Relaxed structures from a DFT study of HNMe2 adsorbed on diamond(100)-(2×1), with one H on each dimer atom

They can include metastable forms and reference structures, such as a clean host or a free molecule. Learned potentials proposed many of the starting structures, and made any amorphous part.

A slab (C130H39N), relaxed in r2SCAN+rVV10 with the first 64 atoms held:
170
Lattice="10.0616 0 0 0 10.0616 0 0 0 29" pbc="T T F"
H 0 0.053 5.001
H 2.515 0.054 5
H 5.031 0.055 5
H 7.546 0.054 5
H 0 2.539 5.028
H 2.516 2.54 5.028
H 5.031 2.541 5.029
H 7.546 2.54 5.028
H 0 5.085 5
H 2.516 5.085 5
H 5.031 5.085 5.001
H 7.546 5.085 5
H 0 7.57 5.028
H 2.517 7.57 5.029
H 5.031 7.57 5.028
H 7.545 7.57 5.029
C 0 0.473 6.012
C 2.515 0.473 6.011
C 5.031 0.474 6.012
C 7.546 0.473 6.011
C 0 2.096 6.029
C 2.515 2.097 6.029
C 5.031 2.097 6.03
C 7.546 2.097 6.029
C 0 5.504 6.012
C 2.515 5.504 6.012
C 5.031 5.504 6.012
C 7.546 5.504 6.012
C 0 7.127 6.03
C 2.516 7.127 6.03
C 5.031 7.127 6.029
C 7.546 7.127 6.03
C 1.258 0.11 6.818
C 3.773 0.11 6.818
C 6.288 0.11 6.818
C 8.804 0.11 6.818
C 1.258 2.446 6.843
C 3.773 2.446 6.844
C 6.289 2.446 6.844
C 8.804 2.446 6.843
C 1.258 5.141 6.818
C 3.773 5.141 6.819
C 6.288 5.141 6.819
C 8.804 5.141 6.818
C 1.258 7.477 6.843
C 3.774 7.477 6.843
C 6.288 7.477 6.843
C 8.804 7.477 6.843
C 1.258 3.808 7.638
C 3.773 3.808 7.638
C 6.289 3.808 7.638
C 8.804 3.808 7.638
C 1.258 8.839 7.638
C 3.773 8.839 7.638
C 6.288 8.839 7.638
C 8.804 8.839 7.638
C 1.258 1.258 7.823
C 3.773 1.258 7.823
C 6.288 1.258 7.823
C 8.804 1.258 7.823
C 1.258 6.289 7.823
C 3.773 6.289 7.824
C 6.288 6.289 7.824
C 8.804 6.289 7.823
C 0 3.808 8.563
C 2.515 3.808 8.563
C 5.031 3.808 8.563
C 7.546 3.808 8.563
C 0 8.839 8.563
C 2.515 8.839 8.563
C 5.031 8.84 8.563
C 7.546 8.839 8.563
C 0 1.261 8.675
C 2.515 1.261 8.675
C 5.031 1.261 8.675
C 7.546 1.261 8.675
C 0 6.292 8.675
C 2.515 6.292 8.675
C 5.031 6.292 8.675
C 7.546 6.292 8.675
C 0 2.556 9.457
C 2.515 2.556 9.457
C 5.031 2.556 9.457
C 7.546 2.556 9.457
C 0 7.587 9.457
C 2.515 7.587 9.456
C 5.031 7.587 9.457
C 7.546 7.587 9.456
C 0 0.008 9.569
C 2.515 0.008 9.569
C 5.031 0.008 9.569
C 7.546 0.008 9.569
C 0 5.039 9.569
C 2.515 5.039 9.569
C 5.031 5.039 9.569
C 7.546 5.039 9.569
C 1.258 2.558 10.309
C 3.773 2.558 10.308
C 6.289 2.558 10.308
C 8.804 2.558 10.308
C 1.258 7.589 10.308
C 3.773 7.589 10.308
C 6.289 7.589 10.307
C 8.804 7.589 10.308
C 1.258 0.009 10.494
C 3.773 0.009 10.494
C 6.289 0.009 10.494
C 8.804 0.009 10.495
C 1.258 5.04 10.494
C 3.773 5.039 10.494
C 6.289 5.04 10.494
C 8.804 5.04 10.494
C 1.258 1.371 11.29
C 3.773 1.371 11.29
C 6.289 1.371 11.289
C 8.804 1.371 11.289
C 1.258 3.707 11.313
C 3.773 3.707 11.313
C 6.289 3.707 11.313
C 8.804 3.707 11.313
C 1.257 6.402 11.288
C 3.773 6.401 11.288
C 6.289 6.402 11.287
C 8.804 6.402 11.289
C 1.257 8.738 11.313
C 3.773 8.738 11.313
C 6.289 8.737 11.312
C 8.804 8.738 11.314
C 0 1.721 12.103
C 2.515 1.721 12.103
C 5.031 1.722 12.103
C 7.546 1.722 12.103
C 0 3.344 12.12
C 2.516 3.344 12.12
C 5.031 3.344 12.119
C 7.546 3.344 12.12
C 0 6.752 12.103
C 2.515 6.751 12.101
C 5.032 6.751 12.1
C 7.546 6.752 12.102
C 0 8.375 12.12
C 2.515 8.375 12.119
C 5.031 8.375 12.118
C 7.546 8.374 12.12
H 0 1.281 13.105
H 2.515 1.281 13.106
H 5.031 1.282 13.106
H 7.546 1.281 13.105
H 0 3.763 13.131
H 2.517 3.764 13.132
H 5.031 3.764 13.131
H 7.546 3.764 13.131
H 0 6.311 13.105
H 2.511 6.303 13.1
H 5.035 6.304 13.1
H 7.545 6.309 13.103
H 0.001 8.793 13.132
H 2.511 8.8 13.129
H 5.035 8.8 13.127
H 7.544 8.792 13.132
H 3.772 7.525 14.631
H 4.493 5.189 15.098
H 6.159 7.049 15.105
H 2.804 5.58 15.501
N 4.068 7.245 15.559
H 5.597 8.673 15.572
C 3.843 5.822 15.729
C 5.459 7.606 15.754
H 4.03 5.547 16.77
H 5.742 7.404 16.79

A slab (C130H39N), relaxed in r2SCAN+rVV10 with the first 64 atoms held:
170
Lattice="10.0616 0 0 0 10.0616 0 0 0 29" pbc="T T F"
H 0 0.053 5.001
H 2.515 0.054 5
H 5.031 0.055 5
H 7.546 0.054 5
H 0 2.539 5.028
H 2.516 2.54 5.028
H 5.031 2.541 5.029
H 7.546 2.54 5.028
H 0 5.085 5
H 2.516 5.085 5
H 5.031 5.085 5.001
H 7.546 5.085 5
H 0 7.57 5.028
H 2.517 7.57 5.029
H 5.031 7.57 5.028
H 7.545 7.57 5.029
C 0 0.473 6.012
C 2.515 0.473 6.011
C 5.031 0.474 6.012
C 7.546 0.473 6.011
C 0 2.096 6.029
C 2.515 2.097 6.029
C 5.031 2.097 6.03
C 7.546 2.097 6.029
C 0 5.504 6.012
C 2.515 5.504 6.012
C 5.031 5.504 6.012
C 7.546 5.504 6.012
C 0 7.127 6.03
C 2.516 7.127 6.03
C 5.031 7.127 6.029
C 7.546 7.127 6.03
C 1.258 0.11 6.818
C 3.773 0.11 6.818
C 6.288 0.11 6.818
C 8.804 0.11 6.818
C 1.258 2.446 6.843
C 3.773 2.446 6.844
C 6.289 2.446 6.844
C 8.804 2.446 6.843
C 1.258 5.141 6.818
C 3.773 5.141 6.819
C 6.288 5.141 6.819
C 8.804 5.141 6.818
C 1.258 7.477 6.843
C 3.774 7.477 6.843
C 6.288 7.477 6.843
C 8.804 7.477 6.843
C 1.258 3.808 7.638
C 3.773 3.808 7.638
C 6.289 3.808 7.638
C 8.804 3.808 7.638
C 1.258 8.839 7.638
C 3.773 8.839 7.638
C 6.288 8.839 7.638
C 8.804 8.839 7.638
C 1.258 1.258 7.823
C 3.773 1.258 7.823
C 6.288 1.258 7.823
C 8.804 1.258 7.823
C 1.258 6.289 7.823
C 3.773 6.289 7.824
C 6.288 6.289 7.824
C 8.804 6.289 7.823
C 0 3.808 8.563
C 2.515 3.808 8.563
C 5.031 3.808 8.563
C 7.546 3.809 8.563
C 0 8.839 8.563
C 2.515 8.839 8.563
C 5.031 8.839 8.563
C 7.546 8.839 8.563
C 0 1.261 8.675
C 2.515 1.261 8.675
C 5.031 1.261 8.675
C 7.546 1.261 8.675
C 0 6.292 8.675
C 2.515 6.292 8.675
C 5.031 6.292 8.675
C 7.546 6.292 8.675
C 0 2.556 9.457
C 2.515 2.555 9.457
C 5.031 2.555 9.457
C 7.546 2.555 9.457
C 0 7.587 9.457
C 2.515 7.587 9.457
C 5.031 7.587 9.457
C 7.546 7.587 9.457
C 0 0.008 9.569
C 2.515 0.008 9.569
C 5.031 0.008 9.569
C 7.546 0.008 9.569
C 0 5.039 9.568
C 2.515 5.039 9.568
C 5.031 5.039 9.568
C 7.546 5.039 9.568
C 1.258 2.558 10.308
C 3.773 2.558 10.308
C 6.288 2.558 10.308
C 8.804 2.558 10.308
C 1.258 7.589 10.308
C 3.773 7.589 10.308
C 6.289 7.589 10.308
C 8.804 7.589 10.308
C 1.258 0.009 10.495
C 3.773 0.009 10.495
C 6.288 0.009 10.495
C 8.804 0.009 10.494
C 1.258 5.04 10.494
C 3.773 5.04 10.493
C 6.289 5.04 10.493
C 8.804 5.04 10.494
C 1.258 1.371 11.29
C 3.773 1.371 11.29
C 6.288 1.371 11.29
C 8.804 1.371 11.29
C 1.258 3.707 11.313
C 3.773 3.707 11.311
C 6.288 3.707 11.313
C 8.804 3.707 11.313
C 1.258 6.401 11.288
C 3.773 6.402 11.286
C 6.288 6.401 11.288
C 8.804 6.401 11.289
C 1.258 8.737 11.314
C 3.773 8.737 11.314
C 6.288 8.737 11.313
C 8.804 8.738 11.313
C 0 1.722 12.103
C 2.516 1.723 12.103
C 5.03 1.724 12.103
C 7.546 1.722 12.103
C 0 3.345 12.119
C 2.516 3.346 12.12
C 5.03 3.347 12.12
C 7.546 3.345 12.119
C 2.516 6.749 12.102
C 5.03 6.749 12.102
C 0.001 6.751 12.102
C 7.546 6.751 12.101
C 0 8.374 12.12
C 2.516 8.372 12.12
C 5.031 8.372 12.12
C 7.546 8.374 12.119
H 0 1.28 13.105
H 2.516 1.281 13.105
H 5.03 1.281 13.105
H 7.546 1.281 13.105
H 0.001 3.765 13.131
H 2.525 3.772 13.128
H 5.019 3.776 13.125
H 7.545 3.766 13.13
H 0.001 6.309 13.104
H 2.525 6.299 13.098
H 5.019 6.295 13.097
H 7.547 6.308 13.103
H 0 8.794 13.131
H 2.516 8.791 13.132
H 5.031 8.795 13.13
H 7.546 8.794 13.131
H 6.142 5.662 15.102
H 4.229 7.329 15.118
N 4.109 5.258 15.332
H 5.758 3.975 15.449
H 2.618 6.72 15.491
C 5.494 5.005 15.691
C 3.679 6.593 15.711
H 3.513 4.569 15.775
H 5.717 5.186 16.755
H 3.848 6.827 16.775

A slab (C130H39N), relaxed in r2SCAN+rVV10 with the first 64 atoms held:
170
Lattice="10.0616 0 0 0 10.0616 0 0 0 29" pbc="T T F"
H 0 0.053 5.001
H 2.515 0.054 5
H 5.031 0.055 5
H 7.546 0.054 5
H 0 2.539 5.028
H 2.516 2.54 5.028
H 5.031 2.541 5.029
H 7.546 2.54 5.028
H 0 5.085 5
H 2.516 5.085 5
H 5.031 5.085 5.001
H 7.546 5.085 5
H 0 7.57 5.028
H 2.517 7.57 5.029
H 5.031 7.57 5.028
H 7.545 7.57 5.029
C 0 0.473 6.012
C 2.515 0.473 6.011
C 5.031 0.474 6.012
C 7.546 0.473 6.011
C 0 2.096 6.029
C 2.515 2.097 6.029
C 5.031 2.097 6.03
C 7.546 2.097 6.029
C 0 5.504 6.012
C 2.515 5.504 6.012
C 5.031 5.504 6.012
C 7.546 5.504 6.012
C 0 7.127 6.03
C 2.516 7.127 6.03
C 5.031 7.127 6.029
C 7.546 7.127 6.03
C 1.258 0.11 6.818
C 3.773 0.11 6.818
C 6.288 0.11 6.818
C 8.804 0.11 6.818
C 1.258 2.446 6.843
C 3.773 2.446 6.844
C 6.289 2.446 6.844
C 8.804 2.446 6.843
C 1.258 5.141 6.818
C 3.773 5.141 6.819
C 6.288 5.141 6.819
C 8.804 5.141 6.818
C 1.258 7.477 6.843
C 3.774 7.477 6.843
C 6.288 7.477 6.843
C 8.804 7.477 6.843
C 1.258 3.808 7.638
C 3.773 3.808 7.638
C 6.289 3.808 7.638
C 8.804 3.808 7.638
C 1.258 8.839 7.638
C 3.773 8.839 7.638
C 6.288 8.839 7.638
C 8.804 8.839 7.638
C 1.258 1.258 7.823
C 3.773 1.258 7.823
C 6.288 1.258 7.823
C 8.804 1.258 7.823
C 1.258 6.289 7.823
C 3.773 6.289 7.824
C 6.288 6.289 7.824
C 8.804 6.289 7.823
C 0 3.809 8.563
C 2.515 3.809 8.563
C 5.031 3.809 8.563
C 7.546 3.809 8.563
C 0 8.839 8.563
C 2.515 8.839 8.563
C 5.03 8.839 8.563
C 7.546 8.839 8.563
C 0 1.261 8.675
C 2.515 1.261 8.675
C 5.03 1.261 8.675
C 7.546 1.261 8.675
C 0 6.292 8.675
C 2.515 6.292 8.675
C 5.031 6.292 8.676
C 7.546 6.292 8.675
C 0 2.556 9.457
C 2.515 2.556 9.457
C 5.031 2.556 9.456
C 7.546 2.556 9.456
C 0 7.587 9.457
C 2.515 7.587 9.457
C 5.031 7.587 9.457
C 7.546 7.586 9.457
C 0 0.008 9.569
C 2.515 0.008 9.568
C 5.031 0.008 9.568
C 7.546 0.008 9.568
C 0 5.039 9.569
C 2.515 5.039 9.569
C 5.031 5.039 9.569
C 7.546 5.039 9.569
C 1.258 2.558 10.308
C 3.773 2.558 10.308
C 6.289 2.558 10.307
C 8.804 2.558 10.308
C 1.258 7.589 10.309
C 3.773 7.589 10.309
C 6.289 7.589 10.308
C 8.804 7.589 10.309
C 1.258 0.009 10.494
C 3.773 0.009 10.493
C 6.289 0.009 10.493
C 8.804 0.009 10.494
C 1.258 5.04 10.495
C 3.773 5.04 10.495
C 6.289 5.04 10.495
C 8.804 5.04 10.495
C 1.258 1.37 11.289
C 3.774 1.371 11.288
C 6.288 1.371 11.286
C 8.803 1.371 11.289
C 1.258 3.707 11.314
C 3.773 3.706 11.313
C 6.289 3.706 11.313
C 8.803 3.706 11.314
C 1.258 6.402 11.29
C 3.773 6.402 11.29
C 6.289 6.402 11.29
C 8.804 6.402 11.29
C 1.258 8.738 11.313
C 3.774 8.738 11.313
C 6.289 8.738 11.311
C 8.803 8.738 11.313
C -0.001 1.72 12.102
C 2.516 1.721 12.101
C 5.031 1.718 12.102
C 7.545 1.718 12.102
C 0 3.343 12.12
C 2.516 3.343 12.119
C 5.031 3.342 12.119
C 7.546 3.341 12.12
C 0 6.753 12.103
C 2.516 6.753 12.103
C 5.031 6.755 12.103
C 7.546 6.754 12.103
C 0 8.376 12.119
C 2.516 8.376 12.119
C 5.032 8.378 12.119
C 7.545 8.377 12.12
H 2.516 1.278 13.104
H 5.043 1.266 13.097
H 7.535 1.268 13.099
H 10.061 1.278 13.104
H 0 3.763 13.131
H 2.516 3.763 13.131
H 5.031 3.765 13.13
H 7.545 3.761 13.132
H 0 6.312 13.105
H 2.516 6.312 13.105
H 5.032 6.313 13.105
H 7.546 6.312 13.105
H -0.001 8.796 13.131
H 2.517 8.796 13.131
H 5.042 8.807 13.125
H 7.537 8.803 13.128
H 3.975 0.404 15.12
H 5.652 2.312 15.131
N 6.046 0.274 15.338
H 7.337 1.918 15.465
H 4.579 8.849 15.489
C 6.307 1.655 15.71
C 4.708 9.909 15.712
H 6.73 9.73 15.775
H 4.471 0.014 16.776
H 6.133 1.865 16.778

A slab (C130H39N), relaxed in r2SCAN+rVV10 with the first 64 atoms held:
170
Lattice="10.0616 0 0 0 10.0616 0 0 0 29" pbc="T T F"
H 0 0.053 5.001
H 2.515 0.054 5
H 5.031 0.055 5
H 7.546 0.054 5
H 0 2.539 5.028
H 2.516 2.54 5.028
H 5.031 2.541 5.029
H 7.546 2.54 5.028
H 0 5.085 5
H 2.516 5.085 5
H 5.031 5.085 5.001
H 7.546 5.085 5
H 0 7.57 5.028
H 2.517 7.57 5.029
H 5.031 7.57 5.028
H 7.545 7.57 5.029
C 0 0.473 6.012
C 2.515 0.473 6.011
C 5.031 0.474 6.012
C 7.546 0.473 6.011
C 0 2.096 6.029
C 2.515 2.097 6.029
C 5.031 2.097 6.03
C 7.546 2.097 6.029
C 0 5.504 6.012
C 2.515 5.504 6.012
C 5.031 5.504 6.012
C 7.546 5.504 6.012
C 0 7.127 6.03
C 2.516 7.127 6.03
C 5.031 7.127 6.029
C 7.546 7.127 6.03
C 1.258 0.11 6.818
C 3.773 0.11 6.818
C 6.288 0.11 6.818
C 8.804 0.11 6.818
C 1.258 2.446 6.843
C 3.773 2.446 6.844
C 6.289 2.446 6.844
C 8.804 2.446 6.843
C 1.258 5.141 6.818
C 3.773 5.141 6.819
C 6.288 5.141 6.819
C 8.804 5.141 6.818
C 1.258 7.477 6.843
C 3.774 7.477 6.843
C 6.288 7.477 6.843
C 8.804 7.477 6.843
C 1.258 3.808 7.638
C 3.773 3.808 7.638
C 6.289 3.808 7.638
C 8.804 3.808 7.638
C 1.258 8.839 7.638
C 3.773 8.839 7.638
C 6.288 8.839 7.638
C 8.804 8.839 7.638
C 1.258 1.258 7.823
C 3.773 1.258 7.823
C 6.288 1.258 7.823
C 8.804 1.258 7.823
C 1.258 6.289 7.823
C 3.773 6.289 7.824
C 6.288 6.289 7.824
C 8.804 6.289 7.823
C 0 3.808 8.563
C 2.515 3.808 8.564
C 5.031 3.808 8.563
C 7.546 3.809 8.563
C 0 8.839 8.563
C 2.515 8.839 8.563
C 5.03 8.839 8.563
C 7.546 8.839 8.563
C 0 1.261 8.675
C 2.515 1.261 8.675
C 5.03 1.261 8.675
C 7.546 1.261 8.675
C 0 6.292 8.675
C 2.515 6.292 8.675
C 5.03 6.292 8.675
C 7.546 6.292 8.675
C 0 2.555 9.457
C 2.515 2.556 9.457
C 5.031 2.556 9.457
C 7.546 2.556 9.456
C 0 7.586 9.457
C 2.515 7.587 9.457
C 5.031 7.587 9.457
C 7.546 7.586 9.456
C 0 0.008 9.568
C 2.515 0.008 9.568
C 5.031 0.008 9.568
C 7.546 0.008 9.568
C 0 5.039 9.569
C 2.515 5.039 9.569
C 5.031 5.039 9.569
C 7.546 5.039 9.569
C 1.258 2.558 10.308
C 3.773 2.558 10.308
C 6.289 2.558 10.308
C 8.804 2.558 10.308
C 1.258 7.589 10.308
C 3.773 7.589 10.308
C 6.288 7.59 10.307
C 8.804 7.589 10.308
C 1.258 0.009 10.494
C 3.773 0.009 10.493
C 6.289 0.009 10.493
C 8.804 0.009 10.494
C 1.258 5.04 10.495
C 3.773 5.04 10.495
C 6.288 5.04 10.495
C 8.804 5.04 10.495
C 1.258 1.37 11.289
C 3.774 1.37 11.289
C 6.289 1.371 11.287
C 8.803 1.37 11.289
C 1.258 3.707 11.313
C 3.773 3.706 11.314
C 6.289 3.706 11.313
C 8.804 3.706 11.313
C 1.258 6.402 11.29
C 3.773 6.402 11.289
C 6.288 6.403 11.289
C 8.803 6.402 11.29
C 1.258 8.738 11.313
C 3.774 8.738 11.312
C 6.288 8.738 11.31
C 8.803 8.738 11.312
C 0 1.721 12.102
C 2.516 1.72 12.102
C 5.032 1.718 12.102
C 7.545 1.719 12.103
C 0 3.344 12.119
C 2.516 3.343 12.12
C 5.031 3.342 12.12
C 7.546 3.342 12.12
C 0 6.753 12.103
C 2.516 6.753 12.103
C 5.031 6.755 12.102
C 7.546 6.755 12.103
C -0.001 8.376 12.119
C 2.516 8.376 12.118
C 5.031 8.378 12.119
C 7.545 8.378 12.119
H -0.001 1.279 13.104
H 2.517 1.279 13.105
H 5.041 1.269 13.099
H 7.537 1.272 13.102
H 0 3.763 13.131
H 2.516 3.763 13.131
H 5.032 3.762 13.131
H 7.546 3.763 13.131
H 0 6.312 13.105
H 2.516 6.312 13.105
H 5.031 6.311 13.104
H 7.545 6.313 13.106
H 2.516 8.796 13.13
H 5.043 8.81 13.123
H 7.535 8.807 13.125
H 10.06 8.796 13.13
H 5.592 7.772 15.145
H 3.986 9.735 15.128
N 6.059 9.795 15.345
H 4.644 1.27 15.489
H 7.29 8.106 15.476
C 4.738 0.207 15.718
C 6.27 8.407 15.721
H 6.764 0.314 15.781
H 4.495 0.054 16.782
H 6.09 8.205 16.79
